Relaxed structures from a DFT study of N on O's site in amorphous In-Zn oxide (In:Zn = 5:1)

They can include metastable forms and reference structures, such as a clean host or a free molecule. Learned potentials proposed many of the starting structures, and made any amorphous part.

A periodic cell (In60NO101Zn12, charge -1), relaxed in HSE06:
174
Lattice="13.2382 0 0 0 13.2382 0 0 0 13.2382" pbc="T T T"
O 7.325 2.046 0.186
In 13.092 12.187 0.228
In 11.076 1.718 0.255
Zn 7.286 7.98 0.304
In 9.474 10.385 0.399
O 5.844 6.638 0.588
O 12.506 8.439 0.59
Zn 7.878 0.194 0.67
In 5.321 1.926 0.716
In 5.774 10.971 0.746
O 2.009 8.524 0.766
In 3.976 7.586 0.95
In 2.554 10.493 0.947
O 10.235 3.45 0.997
O 10.787 6.122 0.979
O 1.335 3.392 1.104
O 11.218 11.408 1.055
O 6.019 13.005 1.321
In 3.275 4.237 1.383
O 12.415 0.712 1.534
O 2.61 6.106 1.509
O 9.489 0.804 1.59
In 0.704 7.06 1.586
O 7.717 10.731 1.645
In 1.321 1.433 1.691
O 7.917 4.791 1.729
O 4.424 9.667 1.669
O 0.801 11.103 1.851
O 3.611 2.207 1.972
In 8.382 2.768 2.112
Zn 9.707 7.23 2.123
O 10.099 9.167 2.139
In 12.136 9.746 2.182
O 7.81 7.751 2.295
In 11.216 4.577 2.511
O 13.118 5.481 2.526
In 6.487 6.054 2.58
In 10.928 12.832 2.66
O 6.382 2.097 2.806
O 4.797 7.392 3.04
O 4.596 4.719 3.203
In 8.308 9.61 3.285
In 6.027 0.011 3.351
O 1.483 0.372 3.415
O 12.983 8.197 3.419
O 12.127 11.342 3.648
O 12.491 3.244 3.687
O 9.701 3.399 3.708
O 10.272 6.131 3.705
In 4.586 9.383 3.786
In 4.423 2.768 3.876
O 2.5 9.868 3.911
In 1.027 11.553 3.929
In 0.74 4.616 4.199
O 4.971 11.459 4.181
O 10.268 0.491 4.357
O 9.47 10.922 4.415
O 4.528 0.828 4.592
In 3.985 6.225 4.609
O 1.935 6.415 4.639
O 6.688 9.446 4.583
O 2.281 3.201 4.734
Zn 11.709 7.046 4.675
O 6.903 5.886 4.764
In 1.277 8.483 4.829
In 11.159 2.257 4.879
In 8.918 4.968 4.89
O 7.184 13.087 5.071
In 1.414 1.234 5.331
In 11.311 10.294 5.318
Zn 3.714 12.426 5.404
Zn 6.591 7.71 5.601
O 4.532 8.061 5.611
O 0.195 10.159 5.587
O 12.872 5.735 5.7
O 1.87 12.316 5.711
In 9.214 12.568 5.684
O 12.697 1.154 5.842
O 10.835 8.377 5.761
O 5.037 3.114 5.944
O 7.916 3.353 5.884
In 6.328 11.14 5.86
In 5.848 1.16 6.276
Zn 6.408 4.487 6.255
O 9.877 5.518 6.621
O 3.652 5.543 6.691
O 10.9 2.943 6.854
In 3.145 3.475 6.884
O 1.722 8.182 6.888
O 11.169 11.703 6.876
O 5.007 12.518 6.92
O 2.735 1.459 6.986
In 1.508 6.153 6.962
O 7.83 7.978 6.972
O 8.047 11.357 7.072
O 9.559 0.681 7.295
O 1.134 4.133 7.313
In 11.779 4.799 7.252
In 0.838 11.106 7.296
In 9.81 7.438 7.41
In 3.681 8.78 7.432
In 8.856 2.672 7.541
O 5.482 9.918 7.485
In 11.763 0.609 7.617
O 6.956 1.358 7.95
O 6.515 5.143 8.024
O 11.766 6.797 8.188
O 0.4 12.92 8.168
In 7.52 9.54 8.252
O 2.66 10.597 8.255
In 8.134 12.9 8.629
O 9.646 9.161 8.71
In 10.976 10.686 8.721
In 2.27 0.528 8.752
In 4.684 5.646 8.756
O 12.915 9.989 8.807
In 4.783 11.455 8.849
O 4.056 7.582 9.044
O 3.461 3.963 9.068
O 12.244 4.286 9.297
O 1.254 6.269 9.264
In 13.026 7.951 9.339
In 1.157 4.051 9.414
O 11.788 1.378 9.538
O 8.944 3.382 9.492
O 9.231 6.498 9.473
O 6.849 11.374 9.472
O 9.96 12.253 9.468
O 4.204 0.103 9.62
Zn 5.823 1.202 9.646
In 7.654 5.207 9.775
O 1.584 2.058 10.037
Zn 11.075 5.873 9.99
O 7.144 8.701 10.136
O 5.869 2.95 10.438
In 2.093 10.444 10.399
O 7.614 0.583 10.457
In 10.922 3.046 10.472
O 4.176 10.217 10.477
O 1.722 12.566 10.479
O 5.796 6.053 10.584
In 9.391 8.148 10.804
In 5.175 8.276 10.764
O 1.216 8.567 10.788
In 0.066 0.87 10.91
O 11.567 7.612 10.9
In 3.918 3.245 11.121
In 2.085 6.641 11.227
In 7.559 10.579 11.246
In 7.772 2.44 11.369
O 2.095 4.462 11.394
In 9.856 12.862 11.375
O 10.789 4.821 11.63
N 9.592 10.077 11.589
O 9.809 1.718 11.798
O 7.74 4.503 11.827
O 11.869 13.023 12.007
In 3.095 13.074 11.962
O 12.542 2.582 12.086
O 3.761 7.443 12.055
O 4.169 1.493 12.245
Zn 5.982 5.298 12.411
O 1.186 10.807 12.409
O 8.733 7.176 12.58
Zn 0.546 8.997 12.567
O 6.326 9.503 12.604
O 8.357 12.152 12.626
In 0.411 4.173 12.707
O 0.421 6.222 12.67
Zn 11.712 6.913 12.706
O 1.371 0.423 13.083
O 4.671 3.968 13.081
In 9.259 5.144 13.114
O 3.908 11.705 13.225
